Relaxed point defects in Co5Si2B (I4/mcm)

Each is one defect in a periodic cell, named by the atoms that it adds and removes. Nearby atoms may have rearranged, and its site needn't be the most stable one. Unless it was free, the lattice is the bulk crystal's, which may come from another functional.

Li in place of one B atom (B11Co60LiSi24, net moment 62.1 μB), relaxed in r2SCAN:
96
Lattice="0 -8.551 -4.3432 -8.551 0 -4.3432 0 0 -13.0297" pbc="T T T"
Co -6.695 -7.925 -19.463
Co -8.48 -4.276 -18.458
B -8.547 -8.549 -18.425
Co -1.847 -7.925 -17.451
Si -5.702 -7.113 -17.391
Co -3.659 -6.014 -17.371
Co -6.024 -4.9 -17.374
Co -7.908 -6.792 -17.344
Si -7.093 -2.819 -17.302
B -8.546 -8.546 -16.296
Co -4.293 -8.549 -16.288
Co -8.548 -4.296 -16.287
B -4.271 -4.275 -16.286
Li -8.546 0 -16.286
Si -2.816 -7.102 -15.263
Si -5.728 -1.454 -15.272
Co -6.788 -7.92 -15.192
Co -4.896 -6.035 -15.192
Si -7.109 -5.714 -15.179
Co -2.533 -4.888 -15.2
Co -6.013 -3.666 -15.197
Si -1.434 -2.844 -15.179
Co -3.647 -2.521 -15.198
Co -0.622 -6.7 -15.118
Co -7.92 -1.855 -15.118
Co -4.273 -8.516 -14.116
B -4.275 -4.276 -14.112
Co -4.271 -0.068 -14.114
Co -0.621 -1.851 -13.109
Co -1.754 -7.911 -13.001
Si -5.717 -7.105 -13.019
Co -7.926 -6.793 -13.034
Co -3.647 -6.03 -13.027
Si -1.433 -5.705 -13.047
Co -6.03 -4.898 -13.023
Co -2.532 -3.664 -13.026
Si -7.111 -2.842 -13.028
Co -4.899 -2.525 -13.029
Si -2.814 -1.454 -12.958
Co -6.791 -0.637 -13.001
Co -4.272 -8.55 -11.942
Co -8.549 -4.274 -11.943
B -4.278 -4.277 -11.941
Co -6.794 -7.913 -10.886
Si -2.832 -7.102 -10.864
Co -0.625 -6.787 -10.85
Co -4.9 -6.022 -10.859
Si -7.113 -5.705 -10.858
Co -2.518 -4.895 -10.851
Co -6.035 -3.646 -10.857
Si -1.447 -2.819 -10.92
Co -3.662 -2.533 -10.851
Co -7.924 -1.752 -10.851
Si -5.714 -1.435 -10.841
Co -1.851 -0.627 -10.776
Co -4.276 -8.517 -9.771
B 0 -8.547 -9.771
B -4.274 -4.274 -9.771
Co -0.031 -4.271 -9.771
Co -7.919 -6.696 -8.769
Co -1.759 -7.922 -8.693
Co -3.652 -6.028 -8.69
Si -1.445 -5.714 -8.678
Co -6.014 -4.885 -8.692
Co -2.525 -3.647 -8.683
Si -7.112 -2.833 -8.703
Co -4.901 -2.512 -8.686
Co -0.635 -1.753 -8.658
Si -2.842 -1.434 -8.687
Co -6.795 -0.623 -8.693
Si -5.727 -7.1 -8.623
Co -4.25 -8.548 -7.599
Co -8.549 -4.252 -7.598
B -4.269 -4.269 -7.602
Si -7.094 -5.732 -6.586
Si -2.842 -7.114 -6.494
Co -0.636 -6.795 -6.54
Co -4.883 -6.014 -6.516
Co -2.517 -4.9 -6.515
Co -6.022 -3.649 -6.515
Si -1.442 -2.83 -6.522
Co -3.649 -2.518 -6.52
Co -7.91 -1.756 -6.543
Si -5.705 -1.436 -6.515
Co -1.753 -0.621 -6.508
B -8.549 -0.001 -5.461
B -4.271 -4.273 -5.431
Co -0.031 -4.276 -5.427
Co -2.512 -3.651 -4.35
Co -0.627 -1.759 -4.35
Si -2.833 -1.438 -4.362
Co -6.692 -0.627 -4.425
Si -1.445 -5.731 -4.277
Co -4.881 -2.535 -4.346
B -0.001 -0.001 -3.247
Co -1.755 -0.638 -2.198

Ge in place of one Co atom (B12Co59GeSi24, net moment 55.9 μB), relaxed in r2SCAN:
96
Lattice="0 -8.551 -4.3432 -8.551 0 -4.3432 0 0 -13.0297" pbc="T T T"
B -8.546 -8.542 -20.625
Co -6.781 -7.927 -19.544
Si -7.049 -5.719 -19.412
Co -8.461 -4.18 -18.565
Co -4.137 -8.419 -18.48
Si -5.692 -7.116 -17.373
Co -7.897 -6.803 -17.356
Co -1.755 -7.923 -17.332
Co -3.649 -6.027 -17.332
Co -6.009 -4.895 -17.345
Si -7.112 -2.835 -17.333
Co -8.547 -4.294 -16.296
B -4.268 -4.272 -16.287
Co -6.785 -7.92 -15.197
Si -2.818 -7.092 -15.216
Co -4.908 -6.028 -15.181
Si -7.119 -5.699 -15.192
Co -6.013 -3.638 -15.183
Co -3.651 -2.506 -15.2
Co -7.911 -1.748 -15.177
Co -0.593 -6.865 -15.137
Co -2.595 -4.867 -15.14
Si -1.443 -2.773 -15.072
Si -5.705 -1.429 -15.049
B -8.534 -8.547 -14.141
Co -4.257 -8.527 -14.119
B -4.297 -4.264 -14.063
Co -8.504 -4.208 -14.104
B -8.54 -0.02 -14.07
Co -7.906 -6.793 -13.083
Si -1.394 -5.677 -13.06
Co -1.749 -7.907 -13.022
Si -5.706 -7.102 -13.026
Co -3.63 -6.025 -13.024
Co -6.036 -4.895 -13.022
Co -2.517 -3.627 -13.01
Co -4.906 -2.516 -13.01
Co -0.619 -1.727 -13.004
Si -2.838 -1.421 -13.029
Co -6.789 -0.629 -13.006
Si -7.138 -2.854 -12.91
B -4.285 -4.275 -11.931
B -8.55 -0.012 -11.926
Co -4.286 -0.011 -11.946
Co -6.787 -7.898 -10.874
Si -2.833 -7.109 -10.904
Co -0.623 -6.793 -10.886
Co -4.922 -6.03 -10.885
Co -2.518 -4.896 -10.884
Si -1.418 -2.836 -10.875
Co -3.643 -2.51 -10.854
Si -7.155 -5.671 -10.765
Co -6.028 -3.644 -10.838
Co -7.917 -1.75 -10.835
Si -5.713 -1.439 -10.826
Co -1.752 -0.629 -10.843
Co -4.222 -8.513 -9.768
B -4.267 -4.26 -9.797
B -8.538 -8.533 -9.749
Co -8.416 -4.14 -9.573
Co -1.754 -7.927 -8.755
Co -3.647 -6.033 -8.753
Si -1.411 -5.694 -8.768
Si -5.736 -7.1 -8.713
Co -7.981 -6.782 -8.717
Co -5.981 -4.885 -8.677
Co -2.506 -3.631 -8.742
Co -4.907 -2.508 -8.685
Co -0.623 -1.747 -8.68
Si -2.829 -1.43 -8.69
Co -6.78 -0.634 -8.683
Si -7.128 -2.854 -8.387
B -4.286 -4.263 -7.66
B -8.537 -0.016 -7.66
Co -4.302 -0.028 -7.605
Co -0.048 -4.335 -7.537
Si -2.842 -7.121 -6.777
Co -0.592 -6.871 -6.657
Co -2.588 -4.869 -6.661
Co -4.873 -6.028 -6.524
Co -5.969 -3.647 -6.479
Co -3.618 -2.516 -6.53
Co -7.918 -1.694 -6.477
Co -1.758 -0.649 -6.542
Si -1.387 -2.881 -6.428
Si -5.699 -1.427 -6.445
B -4.257 -4.265 -5.406
Si -1.542 -5.817 -4.971
Co -2.506 -3.706 -4.375
Si -2.823 -1.461 -4.35
Co -4.89 -2.521 -4.334
Co -0.608 -1.709 -4.333
Co -6.798 -0.614 -4.33
Co -4.398 -0.106 -3.267
Ge -0.456 -4.732 -3.222
Co -1.749 -0.599 -2.18

Ge in place of one Si atom (B12Co60GeSi23, net moment 61.5 μB), relaxed in r2SCAN:
96
Lattice="0 -8.551 -4.3432 -8.551 0 -4.3432 0 0 -13.0297" pbc="T T T"
Co -6.796 -7.922 -19.543
Co -8.537 -4.262 -18.457
Co -1.758 -7.938 -17.371
Si -5.718 -7.113 -17.373
Co -7.925 -6.794 -17.374
Co -3.663 -6.033 -17.371
Co -6.033 -4.903 -17.367
Si -7.108 -2.832 -17.362
B -8.55 -8.544 -16.292
Co -4.264 -8.539 -16.289
B -4.277 -4.277 -16.282
Co -6.795 -7.922 -15.205
Si -2.837 -7.113 -15.191
Co -0.627 -6.798 -15.201
Co -4.902 -6.029 -15.198
Si -7.112 -5.714 -15.199
Co -2.523 -4.903 -15.201
Co -6.031 -3.648 -15.201
Co -3.647 -2.52 -15.2
Co -7.924 -1.755 -15.201
Si -5.714 -1.439 -15.206
B 0 -8.549 -14.118
B -4.274 -4.275 -14.118
Co -4.279 -0.003 -14.115
Co -1.754 -7.923 -13.031
Si -5.712 -7.107 -13.029
Co -7.925 -6.787 -13.031
Co -3.647 -6.029 -13.031
Si -1.436 -5.711 -13.036
Co -6.027 -4.901 -13.035
Co -2.518 -3.65 -13.031
Si -7.107 -2.831 -13.041
Co -4.898 -2.519 -13.038
Co -0.628 -1.758 -13.023
Si -2.837 -1.442 -13.03
Co -6.795 -0.622 -13.038
Co -8.535 -4.26 -11.945
B -4.268 -4.274 -11.949
Co -0.002 -4.277 -11.943
B -0.002 -0.002 -11.939
Co -6.796 -7.922 -10.856
Si -2.833 -7.109 -10.873
Co -0.625 -6.794 -10.86
Co -4.897 -6.031 -10.859
Si -7.108 -5.711 -10.858
Co -2.518 -4.9 -10.86
Co -6.01 -3.654 -10.883
Si -1.439 -2.836 -10.856
Co -3.647 -2.52 -10.862
Co -7.93 -1.734 -10.883
Si -5.712 -1.436 -10.892
Co -1.754 -0.627 -10.855
Co -4.26 -8.536 -9.773
B -0.001 -8.545 -9.771
B -4.269 -4.277 -9.771
Co 0 -4.275 -9.773
Co -4.285 -0.009 -9.773
Co -1.757 -7.918 -8.686
Si -5.713 -7.118 -8.687
Co -7.928 -6.802 -8.685
Co -3.642 -6.032 -8.686
Si -1.434 -5.71 -8.68
Co -6.005 -4.925 -8.687
Co -2.511 -3.649 -8.687
Ge -7.134 -2.859 -8.686
Co -4.873 -2.517 -8.686
Co -0.625 -1.752 -8.692
Si -2.832 -1.437 -8.685
Co -6.792 -0.597 -8.686
Co -4.274 -8.549 -7.6
B -0.001 -8.546 -7.603
B -4.271 -4.277 -7.603
Co -4.286 -0.01 -7.6
Si -2.837 -7.112 -6.51
Co -0.626 -6.798 -6.514
Co -4.9 -6.032 -6.516
Si -7.11 -5.712 -6.517
Co -2.522 -4.902 -6.514
Co -6.011 -3.655 -6.49
Si -1.436 -2.833 -6.515
Co -3.646 -2.52 -6.513
Co -7.93 -1.735 -6.49
Si -5.712 -1.436 -6.477
Co -1.756 -0.621 -6.516
B -0.001 -8.549 -5.425
B -4.274 -4.276 -5.425
Co -0.059 -4.334 -5.436
Si -1.467 -5.742 -4.343
Co -2.526 -3.653 -4.341
Co -4.898 -2.521 -4.335
Co -0.65 -1.73 -4.344
Si -2.843 -1.437 -4.344
Co -6.797 -0.623 -4.335
Co -0.059 -4.335 -3.25
Si -1.436 -2.834 -2.174
Co -1.757 -0.625 -2.173

Ge in place of one B atom (B11Co60GeSi24, net moment 61.4 μB), relaxed in r2SCAN:
96
Lattice="0 -8.551 -4.3432 -8.551 0 -4.3432 0 0 -13.0297" pbc="T T T"
Co -6.676 -7.897 -19.463
Co -4.274 -8.537 -18.459
Co -1.873 -7.897 -17.455
Co -3.654 -6.013 -17.373
Co -6.024 -4.903 -17.373
Si -7.099 -2.852 -17.375
Si -5.701 -7.11 -17.342
Co -7.911 -6.788 -17.346
Co -8.532 -4.277 -16.284
B -4.274 -4.277 -16.287
Co -6.79 -7.925 -15.194
Si -2.853 -7.108 -15.211
Co -4.903 -6.033 -15.196
Si -7.107 -5.717 -15.191
Co -2.538 -4.897 -15.201
Co -6.015 -3.661 -15.198
Co -3.648 -2.527 -15.201
Si -5.699 -1.452 -15.199
Co -0.654 -6.678 -15.119
Co -7.897 -1.878 -15.118
Co -8.547 -4.285 -14.111
B -4.278 -4.279 -14.112
Co -0.014 -4.277 -14.115
Co -0.654 -1.875 -13.111
Co -1.762 -7.91 -13.003
Si -5.719 -7.106 -13.046
Co -7.927 -6.794 -13.036
Co -3.653 -6.031 -13.024
Si -1.444 -5.702 -12.996
Co -6.034 -4.902 -13.029
Co -2.541 -3.66 -13.029
Si -7.116 -2.851 -12.996
Co -4.908 -2.529 -13.026
Si -2.853 -1.452 -13.032
Co -6.789 -0.64 -13.002
Co -4.278 -8.516 -11.944
B -4.281 -4.28 -11.942
Co -4.279 -0.021 -11.941
Ge 0.001 -0.001 -11.944
Co -6.79 -7.909 -10.886
Co -0.626 -6.789 -10.851
Co -4.904 -6.027 -10.861
Si -7.115 -5.7 -10.894
Co -2.525 -4.903 -10.851
Co -6.034 -3.651 -10.857
Si -1.447 -2.856 -10.869
Co -3.659 -2.539 -10.857
Co -7.925 -1.757 -10.852
Si -2.835 -7.105 -10.846
Si -5.716 -1.446 -10.845
Co -1.877 -0.658 -10.775
Co -8.545 -4.268 -9.777
B -4.276 -4.275 -9.772
Co -4.283 -0.006 -9.767
B -0.001 -0.001 -9.602
Co -7.893 -6.674 -8.77
Co -1.762 -7.925 -8.694
Si -5.695 -7.104 -8.676
Co -3.648 -6.026 -8.694
Si -1.445 -5.716 -8.699
Co -6.012 -4.892 -8.688
Co -2.524 -3.647 -8.683
Si -7.105 -2.834 -8.7
Co -4.9 -2.517 -8.688
Co -0.642 -1.761 -8.658
Si -2.851 -1.436 -8.651
Co -6.794 -0.626 -8.692
Co -8.53 -4.272 -7.604
B -4.271 -4.27 -7.602
Co -0.035 -4.273 -7.6
B 0 0.001 -7.584
Si -2.849 -7.107 -6.549
Co -0.641 -6.789 -6.542
Co -4.891 -6.01 -6.516
Si -7.099 -5.698 -6.512
Co -2.52 -4.898 -6.52
Co -6.022 -3.643 -6.519
Si -1.445 -2.832 -6.499
Co -3.649 -2.517 -6.515
Co -7.911 -1.762 -6.542
Si -5.7 -1.435 -6.549
Co -1.757 -0.624 -6.509
B 0.001 -8.55 -5.599
B -4.272 -4.273 -5.433
Co -4.266 -0.004 -5.434
B 0 0 -5.429
Co -0.626 -1.761 -4.35
Si -2.834 -1.444 -4.353
Co -6.673 -0.654 -4.426
Si -1.443 -5.698 -4.334
Co -2.518 -3.648 -4.349
Co -4.89 -2.536 -4.346
Co -4.274 -0.019 -3.26
B -0.001 0 -3.274
Si -1.441 -2.85 -2.203
Co -1.763 -0.64 -2.199

Mg in place of one Co atom (B12Co59MgSi24, net moment 57.9 μB), relaxed in r2SCAN:
96
Lattice="0 -8.551 -4.3432 -8.551 0 -4.3432 0 0 -13.0297" pbc="T T T"
Co -6.815 -7.918 -19.488
Si -7.131 -5.686 -19.321
Co -4.347 -8.536 -18.442
Co -1.721 -7.915 -17.367
Co -3.701 -6.018 -17.378
Co -6.043 -4.877 -17.351
Si -7.109 -2.794 -17.369
Si -5.74 -7.103 -17.328
Co -7.946 -6.795 -17.332
Co -8.537 -4.266 -16.283
B -4.283 -4.264 -16.259
Si -5.707 -1.412 -15.268
Co -6.784 -7.931 -15.197
Si -2.83 -7.106 -15.241
Co -0.624 -6.788 -15.209
Co -4.898 -6.019 -15.193
Si -7.109 -5.722 -15.201
Co -2.528 -4.89 -15.184
Co -6.03 -3.633 -15.196
Co -3.652 -2.505 -15.186
Co -7.917 -1.775 -15.198
B -0.006 -8.542 -14.116
Co -8.545 -4.291 -14.118
B -4.27 -4.262 -14.109
Co -0.062 -4.172 -14.096
Si -5.718 -7.111 -13.082
Co -7.929 -6.818 -13.066
Si -2.841 -1.42 -13.063
Co -1.757 -7.918 -13.029
Co -3.651 -6.026 -13.021
Si -1.443 -5.7 -13.027
Co -6.024 -4.888 -13.048
Co -2.518 -3.634 -13.019
Si -7.115 -2.83 -13.042
Co -4.904 -2.523 -13.017
Co -0.632 -1.706 -13.024
Co -6.795 -0.633 -13.018
Co -4.32 -8.505 -11.961
B -4.27 -4.268 -11.939
Co -4.281 -0.026 -11.942
B -0.006 -0.048 -11.796
Si -7.125 -5.694 -11.079
Co -6.804 -7.928 -10.914
Si -2.853 -7.118 -10.865
Co -0.64 -6.793 -10.855
Co -4.914 -6.038 -10.854
Co -2.522 -4.905 -10.854
Co -3.646 -2.529 -10.859
Co -7.916 -1.74 -10.869
Co -6.036 -3.66 -10.847
Si -1.439 -2.84 -10.845
Si -5.708 -1.451 -10.84
Co -1.774 -0.629 -10.844
Co -8.54 -4.341 -9.778
B -4.268 -4.284 -9.774
B -8.546 -0.015 -9.779
Co -4.23 -0.008 -9.782
Co -1.723 -7.935 -8.692
Si -5.529 -7.175 -8.704
Mg -7.873 -6.704 -8.681
Co -3.589 -6.012 -8.686
Si -1.41 -5.712 -8.663
Co -5.933 -4.945 -8.692
Co -2.507 -3.639 -8.693
Si -7.1 -2.903 -8.688
Co -4.895 -2.503 -8.695
Co -0.629 -1.741 -8.681
Co -6.798 -0.661 -8.701
Si -2.84 -1.43 -8.635
Co -8.545 -4.338 -7.589
B -4.274 -4.282 -7.607
Co -0.058 -4.175 -7.608
B -8.545 -0.001 -7.595
B -0.003 -0.005 -7.598
Co -0.618 -6.792 -6.502
Co -4.919 -6.038 -6.528
Co -2.523 -4.893 -6.525
Co -6.038 -3.654 -6.535
Co -3.649 -2.531 -6.525
Co -7.916 -1.767 -6.509
Si -5.708 -1.438 -6.515
Co -1.749 -0.619 -6.515
Si -2.833 -7.104 -6.433
Si -1.437 -2.824 -6.438
B -8.549 -0.049 -5.569
B -4.292 -4.274 -5.455
Co -4.21 -0.099 -5.45
Co -0.605 -1.79 -4.353
Si -1.529 -5.689 -4.342
Co -2.554 -3.655 -4.338
Co -4.89 -2.539 -4.349
Si -2.812 -1.454 -4.336
Co -6.807 -0.578 -4.343
Co -4.16 -0.013 -3.234
Si -1.442 -2.826 -2.252
Co -1.76 -0.621 -2.18

Mg in place of one Si atom (B12Co60MgSi23, net moment 61.6 μB), relaxed in r2SCAN:
96
Lattice="0 -8.551 -4.3432 -8.551 0 -4.3432 0 0 -13.0297" pbc="T T T"
Co -6.794 -7.917 -19.541
B -8.544 -8.546 -18.455
Co -4.267 -8.543 -18.45
Co -8.526 -4.252 -18.474
Co -1.762 -7.955 -17.369
Si -5.722 -7.115 -17.367
Co -7.924 -6.785 -17.377
Co -3.679 -6.039 -17.369
Co -6.034 -4.904 -17.354
Si -7.102 -2.828 -17.387
B -8.546 -8.533 -16.303
Co -8.542 -4.267 -16.289
B -4.281 -4.273 -16.282
B -8.547 -0.007 -16.281
Co -6.798 -7.917 -15.214
Si -2.838 -7.115 -15.245
Co -0.627 -6.806 -15.196
Co -4.9 -6.026 -15.191
Si -7.109 -5.71 -15.198
Co -2.53 -4.904 -15.196
Co -6.029 -3.642 -15.201
Co -3.641 -2.52 -15.198
Co -7.917 -1.754 -15.201
Si -5.707 -1.432 -15.195
B -8.544 -8.548 -14.086
Co -4.246 -8.523 -14.115
Co -8.547 -4.272 -14.112
B -4.27 -4.269 -14.111
Co -1.745 -7.907 -13.029
Si -5.695 -7.077 -13.026
Co -7.919 -6.761 -13.029
Co -3.63 -6.022 -13.029
Si -1.422 -5.699 -13.041
Co -6.025 -4.888 -13.042
Co -2.509 -3.649 -13.034
Si -7.099 -2.824 -13.022
Co -4.894 -2.514 -13.04
Co -0.627 -1.76 -13.011
Si -2.838 -1.447 -13.024
Co -6.789 -0.619 -13.04
B -4.256 -4.272 -11.961
Co -4.238 -8.515 -11.943
Co -8.519 -4.245 -11.928
Co -4.318 -0.044 -11.932
Co -0.619 -6.79 -10.854
Co -4.889 -6.036 -10.869
Co -2.514 -4.896 -10.854
Co -5.978 -3.672 -10.896
Si -1.434 -2.835 -10.855
Co -3.641 -2.523 -10.871
Co -7.947 -1.704 -10.896
Co -6.8 -7.915 -10.847
Si -2.829 -7.106 -10.804
Si -7.1 -5.7 -10.819
Si -5.733 -1.459 -10.752
Co -1.75 -0.626 -10.847
B -4.271 -4.27 -9.742
Co -1.759 -7.913 -8.686
Si -5.71 -7.138 -8.692
Co -7.933 -6.798 -8.68
Co -3.636 -6.037 -8.686
Si -1.427 -5.703 -8.66
Co -5.983 -4.968 -8.689
Co -2.484 -3.645 -8.686
Mg -7.119 -2.845 -8.683
Co -4.799 -2.474 -8.685
Co -0.611 -1.751 -8.699
Si -2.8 -1.421 -8.683
Co -6.748 -0.525 -8.685
B -4.277 -4.27 -7.631
B -8.544 -0.002 -7.63
Si -7.107 -5.702 -6.557
Si -5.734 -1.459 -6.625
Si -2.833 -7.11 -6.523
Co -0.622 -6.805 -6.52
Co -4.897 -6.039 -6.509
Co -2.529 -4.898 -6.52
Co -5.984 -3.676 -6.473
Si -1.423 -2.826 -6.476
Co -3.638 -2.525 -6.504
Co -7.95 -1.71 -6.473
Co -1.759 -0.615 -6.526
B 0.001 -8.55 -5.414
Co -0.103 -4.38 -5.427
B -4.273 -4.276 -5.413
Co -4.319 -0.045 -5.444
Si -1.5 -5.776 -4.358
Co -2.522 -3.658 -4.337
Co -4.899 -2.524 -4.332
Co -0.691 -1.709 -4.346
Si -2.861 -1.436 -4.348
Co -6.799 -0.624 -4.332
Co -0.112 -4.389 -3.263
Co -4.274 0.001 -3.258
Si -1.425 -2.832 -2.213
Co -1.763 -0.623 -2.165

Mg in place of one B atom (B11Co60MgSi24, net moment 61.7 μB), relaxed in r2SCAN:
96
Lattice="0 -8.551 -4.3432 -8.551 0 -4.3432 0 0 -13.0297" pbc="T T T"
Co -6.634 -7.91 -19.406
Co -8.488 -4.277 -18.459
Co -1.911 -7.908 -17.51
Si -5.693 -7.112 -17.355
Co -3.66 -6.006 -17.373
Co -6.024 -4.901 -17.376
Co -7.902 -6.785 -17.326
Si -7.091 -2.824 -17.303
B -8.549 -8.546 -16.281
Co -8.534 -4.292 -16.285
B -4.272 -4.279 -16.287
Mg -8.548 -0.003 -16.287
Si -2.824 -7.106 -15.271
Si -5.727 -1.46 -15.271
Co -6.787 -7.921 -15.188
Co -4.897 -6.04 -15.19
Si -7.106 -5.715 -15.173
Co -2.545 -4.891 -15.201
Co -6.007 -3.671 -15.198
Co -3.65 -2.527 -15.198
Co -0.643 -6.639 -15.064
Co -7.904 -1.919 -15.059
Co -4.28 -8.522 -14.112
B -4.277 -4.278 -14.111
Co -4.274 -0.063 -14.115
B -8.549 0.001 -13.961
Co -0.641 -1.917 -13.168
Co -1.762 -7.902 -12.983
Si -5.723 -7.101 -13.037
Co -7.931 -6.793 -13.04
Co -3.65 -6.03 -13.024
Si -1.438 -5.695 -13.011
Co -6.033 -4.898 -13.026
Co -2.545 -3.667 -13.028
Si -7.116 -2.854 -12.992
Co -4.904 -2.529 -13.027
Si -2.821 -1.458 -12.961
Co -6.786 -0.646 -12.98
Co -4.278 -8.518 -11.943
B -4.282 -4.279 -11.941
Co -4.29 -0.016 -11.942
Co -6.791 -7.903 -10.908
Si -2.834 -7.096 -10.852
Co -4.905 -6.02 -10.864
Si -7.118 -5.696 -10.897
Co -6.038 -3.648 -10.855
Si -1.448 -2.828 -10.93
Co -3.665 -2.543 -10.853
Co -0.627 -6.784 -10.846
Co -2.521 -4.894 -10.848
Co -7.926 -1.755 -10.847
Si -5.716 -1.441 -10.832
Co -1.914 -0.65 -10.716
Co -4.271 -8.522 -9.776
B -0.002 -8.549 -9.772
B -4.276 -4.275 -9.772
Co -0.029 -4.28 -9.768
Co -7.901 -6.637 -8.828
Co -1.767 -7.924 -8.698
Co -3.657 -6.03 -8.697
Si -1.455 -5.717 -8.693
Co -6.008 -4.886 -8.692
Co -2.531 -3.646 -8.681
Si -7.11 -2.835 -8.713
Co -4.903 -2.513 -8.69
Co -6.796 -0.625 -8.698
Si -5.723 -7.103 -8.614
Co -0.648 -1.76 -8.636
Si -2.855 -1.433 -8.648
Co -8.535 -4.261 -7.602
B -4.272 -4.269 -7.603
Co -0.033 -4.273 -7.601
Co -0.649 -6.789 -6.562
Si -7.093 -5.73 -6.584
Co -7.905 -1.765 -6.564
Si -5.697 -1.435 -6.552
Si -2.856 -7.113 -6.533
Co -4.884 -6.006 -6.516
Co -2.521 -4.901 -6.521
Co -6.022 -3.647 -6.518
Si -1.45 -2.828 -6.508
Co -3.653 -2.518 -6.519
Co -1.758 -0.62 -6.505
B -4.273 -4.274 -5.433
Co -0.028 -4.271 -5.433
Co -6.632 -0.647 -4.485
Co -2.511 -3.654 -4.354
Co -0.63 -1.764 -4.357
Si -2.836 -1.445 -4.372
Si -1.445 -5.727 -4.273
Co -4.88 -2.544 -4.347
Co -4.259 -0.017 -3.26
B -0.005 -0.002 -3.264
Si -1.439 -2.858 -2.189
Co -1.766 -0.649 -2.219
B -0.001 -0.002 -1.24

Ca in place of one Co atom (B12CaCo59Si24, net moment 55.4 μB), relaxed in r2SCAN:
96
Lattice="0 -8.551 -4.3432 -8.551 0 -4.3432 0 0 -13.0297" pbc="T T T"
Co -6.848 -7.967 -19.382
Si -7.132 -5.705 -19.149
Si -5.698 -7.142 -17.365
Co -3.638 -6.047 -17.364
Co -1.683 -7.905 -17.32
Co -7.942 -6.783 -17.283
Co -6.012 -4.895 -17.289
Si -7.085 -2.812 -17.329
B -8.504 -8.548 -16.372
Co -8.547 -4.251 -16.257
B -4.264 -4.293 -16.263
Si -5.688 -1.369 -15.358
Co -6.802 -7.914 -15.213
Si -2.817 -7.118 -15.243
Co -0.604 -6.771 -15.202
Co -4.888 -6.029 -15.2
Si -7.107 -5.706 -15.195
Co -2.523 -4.901 -15.176
Co -6.035 -3.606 -15.192
Co -7.914 -1.787 -15.178
Si -1.469 -2.813 -15.141
Co -3.698 -2.574 -15.061
Co -4.292 -0.029 -14.18
B -0.023 -8.545 -14.092
B -4.27 -4.292 -14.071
Co -0.052 -4.17 -14.067
Si -5.759 -7.093 -13.184
Co -7.995 -6.79 -13.104
Co -6.034 -4.869 -13.107
Co -1.76 -7.897 -13.049
Co -3.651 -6.034 -13.032
Si -1.445 -5.69 -13.016
Co -2.521 -3.63 -12.992
Si -7.155 -2.846 -13.032
Co -4.936 -2.499 -12.995
Co -0.637 -1.75 -12.988
Si -2.851 -1.396 -13.013
Co -6.778 -0.661 -12.991
B -4.291 -4.216 -11.969
Co -4.502 -8.378 -11.867
Co -4.29 -0.014 -11.93
B 0 -0.036 -11.812
Si -7.203 -5.64 -11.233
Co -6.921 -7.923 -11.018
Co -4.989 -5.916 -10.96
Co -0.672 -6.733 -10.863
Co -2.541 -4.915 -10.861
Co -6.083 -3.617 -10.903
Co -3.659 -2.487 -10.869
Co -7.92 -1.753 -10.856
Si -2.901 -7.154 -10.795
Si -1.452 -2.839 -10.815
Si -5.715 -1.402 -10.806
Co -1.763 -0.629 -10.829
B -4.268 -4.238 -9.922
Si -5.127 -7.719 -9.7
Co -0.037 -4.328 -9.742
B -8.539 -0.009 -9.728
Co -4.176 -0.001 -9.728
Co -1.768 -7.957 -8.669
Co -3.726 -5.991 -8.733
Co -5.796 -4.668 -8.729
Co -2.559 -3.616 -8.719
Si -7.123 -2.838 -8.662
Co -4.897 -2.36 -8.709
Co -0.654 -1.743 -8.691
Co -6.843 -0.633 -8.725
Ca -7.352 -6.601 -8.635
Si -1.524 -5.724 -8.65
Si -2.863 -1.375 -8.448
Co -4.442 -8.368 -7.823
B -0.061 -8.54 -7.63
Co -0.193 -4.132 -7.6
B -4.287 -4.385 -7.512
Si -2.904 -7.153 -6.6
Co -3.75 -2.743 -6.588
Co -1.541 -0.526 -6.58
Co -0.656 -6.775 -6.489
Co -4.947 -6.059 -6.47
Co -2.536 -4.942 -6.513
Co -6.11 -3.676 -6.501
Co -7.922 -1.769 -6.513
Si -1.537 -2.752 -6.415
Si -5.685 -1.425 -6.416
Co -3.569 -0.716 -5.576
B -8.526 -0.022 -5.486
B -4.29 -4.331 -5.401
Co -0.003 -4.229 -5.44
Co -6.861 -0.634 -4.369
Si -1.422 -5.704 -4.349
Co -2.525 -3.652 -4.332
Co -4.858 -2.577 -4.319
Co -0.659 -1.765 -4.335
Si -2.839 -1.47 -3.743
Co -0.034 -4.246 -3.219
Co -1.723 -0.586 -2.043
